Relaxed structures from a DFT study of CH3C(CH3)NCCH2 adsorbed on Si-terminated NiSi2(111)

They can include metastable forms and reference structures, such as a clean host or a free molecule. Learned potentials proposed many of the starting structures, and made any amorphous part.

A slab (C5H8NNi36Si72), relaxed in rev-vdW-DF2 with the first 54 atoms held:
122
Lattice="11.5344 0 0 -5.7672 9.9891 0 0 0 27.5" pbc="T T F"
Si 0 2.22 6
Si 3.845 2.22 6
Si 7.69 2.22 6
Si -1.922 5.55 6
Si 1.922 5.55 6
Si 5.767 5.55 6
Si -3.845 8.879 6
Si 0 8.879 6
Si 3.845 8.879 6
Ni 1.922 1.11 6.785
Ni 5.767 1.11 6.785
Ni 9.612 1.11 6.785
Ni 0 4.44 6.785
Ni 3.845 4.44 6.785
Ni 7.69 4.44 6.785
Ni -1.922 7.769 6.785
Ni 1.922 7.769 6.785
Ni 5.767 7.769 6.785
Si 0 0 7.57
Si 3.845 0 7.57
Si 7.69 0 7.57
Si -1.922 3.33 7.57
Si 1.922 3.33 7.57
Si 5.767 3.33 7.57
Si -3.845 6.659 7.57
Si 0 6.659 7.57
Si 3.845 6.659 7.57
Si 1.922 1.11 9.139
Si 5.767 1.11 9.139
Si 9.612 1.11 9.139
Si 0 4.44 9.139
Si 3.845 4.44 9.139
Si 7.69 4.44 9.139
Si -1.922 7.769 9.139
Si 1.922 7.769 9.139
Si 5.767 7.769 9.139
Ni 0 0 9.924
Ni 3.845 0 9.924
Ni 7.69 0 9.924
Ni -1.922 3.33 9.924
Ni 1.922 3.33 9.924
Ni 5.767 3.33 9.924
Ni -3.845 6.659 9.924
Ni 0 6.659 9.924
Ni 3.845 6.659 9.924
Si 0 2.22 10.709
Si 3.845 2.22 10.709
Si 7.69 2.22 10.709
Si -1.922 5.55 10.709
Si 1.922 5.55 10.709
Si 5.767 5.55 10.709
Si -3.845 8.879 10.709
Si 0 8.879 10.709
Si 3.845 8.879 10.709
Si -1.89 3.316 12.275
Si 1.959 3.312 12.273
Si 5.812 3.294 12.269
Si -3.809 6.636 12.27
Si 0.03 6.642 12.274
Si 3.868 6.64 12.278
Si -5.741 9.976 12.279
Si -1.871 9.969 12.265
Si 1.949 9.977 12.283
Ni 5.801 5.498 13.038
Ni -3.783 8.871 13.034
Ni 0.036 2.208 13.054
Ni 3.891 2.19 13.055
Ni 7.738 2.207 13.101
Ni -1.892 5.535 13.063
Ni 1.95 5.528 13.063
Ni 0.034 8.853 13.091
Ni 3.859 8.867 13.063
Si 5.811 7.742 13.714
Si 1.967 1.093 13.825
Si 3.88 4.408 13.823
Si 5.815 1.086 13.873
Si 9.662 1.09 13.884
Si 0.028 4.424 13.853
Si 7.73 4.428 13.886
Si -1.884 7.744 13.877
Si 1.957 7.74 13.875
Si 0.054 2.237 15.43
Si 3.917 2.177 15.433
Si 1.947 5.507 15.449
Si 5.808 5.5 15.4
Si -3.765 8.858 15.386
Si 7.75 2.217 15.498
Si -1.861 5.52 15.451
Si 0.035 8.844 15.486
Si 3.85 8.855 15.46
Ni 5.805 7.751 15.933
Ni 1.978 1.089 16.122
Ni 3.885 4.395 16.11
Ni 5.839 1.078 16.183
Ni 9.693 1.091 16.212
Ni 0.042 4.417 16.174
Ni 7.727 4.473 16.222
Ni -1.92 7.736 16.215
Ni 1.963 7.72 16.198
Si -5.675 9.931 16.807
Si -1.879 3.323 16.927
Si 1.982 3.3 16.877
Si 5.801 3.316 16.921
Si 0.032 6.632 16.921
Si 3.925 6.604 16.877
Si -1.88 9.975 16.923
Si 1.991 9.95 16.944
Si 7.65 6.707 16.997
C 6.17 7.559 17.93
N 6.247 8.947 18.369
C 4.996 6.786 18.509
H 5.257 5.771 18.853
H 4.487 7.323 19.325
H -0.111 1.305 19.396
H 1.658 1.302 19.438
C -4.966 9.349 19.569
C 0.757 0.818 19.867
H -4.174 7.441 20.153
C -4.513 8.382 20.606
H 0.745 1.004 20.948
H -3.704 8.829 21.203
H 6.196 8.152 21.302

A slab (C5H8NNi36Si72), relaxed in rev-vdW-DF2 with the first 54 atoms held:
122
Lattice="11.5344 0 0 -5.7672 9.9891 0 0 0 27.5" pbc="T T F"
Si 0 2.22 6
Si 3.845 2.22 6
Si 7.69 2.22 6
Si -1.922 5.55 6
Si 1.922 5.55 6
Si 5.767 5.55 6
Si -3.845 8.879 6
Si 0 8.879 6
Si 3.845 8.879 6
Ni 1.922 1.11 6.785
Ni 5.767 1.11 6.785
Ni 9.612 1.11 6.785
Ni 0 4.44 6.785
Ni 3.845 4.44 6.785
Ni 7.69 4.44 6.785
Ni -1.922 7.769 6.785
Ni 1.922 7.769 6.785
Ni 5.767 7.769 6.785
Si 0 0 7.57
Si 3.845 0 7.57
Si 7.69 0 7.57
Si -1.922 3.33 7.57
Si 1.922 3.33 7.57
Si 5.767 3.33 7.57
Si -3.845 6.659 7.57
Si 0 6.659 7.57
Si 3.845 6.659 7.57
Si 1.922 1.11 9.139
Si 5.767 1.11 9.139
Si 9.612 1.11 9.139
Si 0 4.44 9.139
Si 3.845 4.44 9.139
Si 7.69 4.44 9.139
Si -1.922 7.769 9.139
Si 1.922 7.769 9.139
Si 5.767 7.769 9.139
Ni 0 0 9.924
Ni 3.845 0 9.924
Ni 7.69 0 9.924
Ni -1.922 3.33 9.924
Ni 1.922 3.33 9.924
Ni 5.767 3.33 9.924
Ni -3.845 6.659 9.924
Ni 0 6.659 9.924
Ni 3.845 6.659 9.924
Si 0 2.22 10.709
Si 3.845 2.22 10.709
Si 7.69 2.22 10.709
Si -1.922 5.55 10.709
Si 1.922 5.55 10.709
Si 5.767 5.55 10.709
Si -3.845 8.879 10.709
Si 0 8.879 10.709
Si 3.845 8.879 10.709
Si -1.899 3.314 12.28
Si 1.951 3.314 12.268
Si 5.809 3.306 12.278
Si -3.808 6.633 12.274
Si 0.019 6.643 12.27
Si 3.902 6.634 12.274
Si -5.737 9.97 12.271
Si -1.891 9.968 12.269
Si 1.958 9.979 12.282
Ni 3.872 2.196 13.046
Ni 1.958 5.548 13.023
Ni -3.81 8.856 13.048
Ni 0.033 2.203 13.055
Ni 7.726 2.211 13.095
Ni -1.899 5.525 13.088
Ni 5.836 5.509 13.102
Ni 3.884 8.849 13.055
Ni 0.032 8.858 13.055
Si 1.952 1.077 13.832
Si 5.8 1.091 13.838
Si 9.655 1.084 13.84
Si 0.048 4.426 13.813
Si 3.873 4.423 13.791
Si 1.959 7.757 13.844
Si -1.89 7.746 13.852
Si 5.813 7.741 13.854
Si 7.751 4.404 13.974
Si 0.068 2.191 15.441
Si 3.847 2.166 15.416
Si 1.977 5.551 15.387
Si -3.792 8.83 15.424
Si 3.907 8.84 15.436
Si 0.051 8.858 15.435
Si 7.75 2.183 15.51
Si -1.881 5.496 15.492
Si 5.858 5.479 15.496
Ni 1.962 1.049 16.146
Ni 5.795 1.08 16.132
Ni 9.684 1.068 16.125
Ni 0.095 4.429 16.088
Ni 3.854 4.413 16.058
Ni -1.871 7.731 16.155
Ni 5.831 7.707 16.161
Ni 1.978 7.767 16.155
Ni 7.786 4.357 16.38
Si 0.077 6.631 16.843
Si 1.98 3.295 16.878
Si 5.692 3.267 16.855
Si -3.778 6.647 16.949
Si 3.874 6.612 16.867
Si -5.719 9.934 16.859
Si -1.871 9.957 16.882
Si 1.973 9.986 16.917
Si -1.733 3.275 16.965
C 7.492 3.876 18.407
C 6.03 3.798 18.657
H 5.572 4.797 18.748
C -1.774 3.365 18.944
H -1.552 5.546 19.011
N 8.345 3.402 19.207
H 9.881 1.213 19.304
H -0.077 2.054 19.308
H -0.05 4.636 19.353
H 5.742 3.151 19.5
C -1.14 4.646 19.494
C -1.137 2.138 19.595
H -1.357 4.711 20.573
H -1.19 2.236 20.692

A slab (C5H8NNi36Si72), relaxed in rev-vdW-DF2 with the first 54 atoms held:
122
Lattice="11.5344 0 0 -5.7672 9.9891 0 0 0 27.5" pbc="T T F"
Si 0 2.22 6
Si 3.845 2.22 6
Si 7.69 2.22 6
Si -1.922 5.55 6
Si 1.922 5.55 6
Si 5.767 5.55 6
Si -3.845 8.879 6
Si 0 8.879 6
Si 3.845 8.879 6
Ni 1.922 1.11 6.785
Ni 5.767 1.11 6.785
Ni 9.612 1.11 6.785
Ni 0 4.44 6.785
Ni 3.845 4.44 6.785
Ni 7.69 4.44 6.785
Ni -1.922 7.769 6.785
Ni 1.922 7.769 6.785
Ni 5.767 7.769 6.785
Si 0 0 7.57
Si 3.845 0 7.57
Si 7.69 0 7.57
Si -1.922 3.33 7.57
Si 1.922 3.33 7.57
Si 5.767 3.33 7.57
Si -3.845 6.659 7.57
Si 0 6.659 7.57
Si 3.845 6.659 7.57
Si 1.922 1.11 9.139
Si 5.767 1.11 9.139
Si 9.612 1.11 9.139
Si 0 4.44 9.139
Si 3.845 4.44 9.139
Si 7.69 4.44 9.139
Si -1.922 7.769 9.139
Si 1.922 7.769 9.139
Si 5.767 7.769 9.139
Ni 0 0 9.924
Ni 3.845 0 9.924
Ni 7.69 0 9.924
Ni -1.922 3.33 9.924
Ni 1.922 3.33 9.924
Ni 5.767 3.33 9.924
Ni -3.845 6.659 9.924
Ni 0 6.659 9.924
Ni 3.845 6.659 9.924
Si 0 2.22 10.709
Si 3.845 2.22 10.709
Si 7.69 2.22 10.709
Si -1.922 5.55 10.709
Si 1.922 5.55 10.709
Si 5.767 5.55 10.709
Si -3.845 8.879 10.709
Si 0 8.879 10.709
Si 3.845 8.879 10.709
Si -1.888 3.309 12.275
Si 1.948 3.312 12.271
Si 5.806 3.313 12.278
Si -3.803 6.644 12.285
Si 0.011 6.638 12.269
Si 3.881 6.651 12.279
Si -5.73 9.971 12.273
Si -1.9 9.955 12.265
Si 1.954 9.969 12.274
Ni 3.873 2.17 13.034
Ni 1.931 5.547 13.037
Ni 0.039 2.201 13.062
Ni 7.729 2.197 13.056
Ni -1.887 5.515 13.103
Ni 5.819 5.544 13.064
Ni -3.813 8.864 13.092
Ni 0.021 8.855 13.055
Ni 3.884 8.87 13.063
Si 3.872 4.415 13.714
Si 5.804 1.081 13.823
Si 1.953 7.757 13.821
Si 1.955 1.09 13.88
Si 9.659 1.096 13.854
Si 0.046 4.411 13.889
Si 7.723 4.407 13.884
Si -1.891 7.742 13.874
Si 5.801 7.756 13.874
Si 0.051 2.184 15.447
Si 3.896 2.163 15.386
Si 7.787 2.165 15.434
Si 1.969 5.541 15.401
Si 0.037 8.841 15.434
Si 3.903 8.883 15.449
Si -1.848 5.5 15.499
Si 5.854 5.56 15.459
Si -3.783 8.868 15.485
Ni 3.918 4.418 15.933
Ni 5.832 1.075 16.119
Ni 1.975 7.759 16.109
Ni 2.003 1.127 16.218
Ni 9.682 1.088 16.176
Ni 0.122 4.393 16.224
Ni 7.742 4.382 16.213
Ni -1.875 7.725 16.184
Ni 5.815 7.763 16.196
Si 5.781 3.279 16.805
Si -1.839 3.299 16.929
Si -3.803 6.622 16.945
Si 0.08 6.639 16.921
Si 3.868 6.62 16.876
Si -5.698 9.98 16.916
Si -1.845 9.962 16.925
Si 1.975 9.953 16.886
Si 2.091 3.341 17.004
C 3.571 4.199 17.929
N 4.732 3.435 18.367
C 3.492 5.602 18.509
H 2.486 5.885 18.86
H 4.216 5.773 19.321
H 7.048 2.723 19.358
H 6.138 1.209 19.489
C 4.913 2.946 19.564
C 6.194 2.249 19.866
H 2.86 3.195 20.138
C 3.845 3.033 20.597
H 6.38 2.213 20.947
H 3.836 2.116 21.204
H 4.045 3.874 21.284
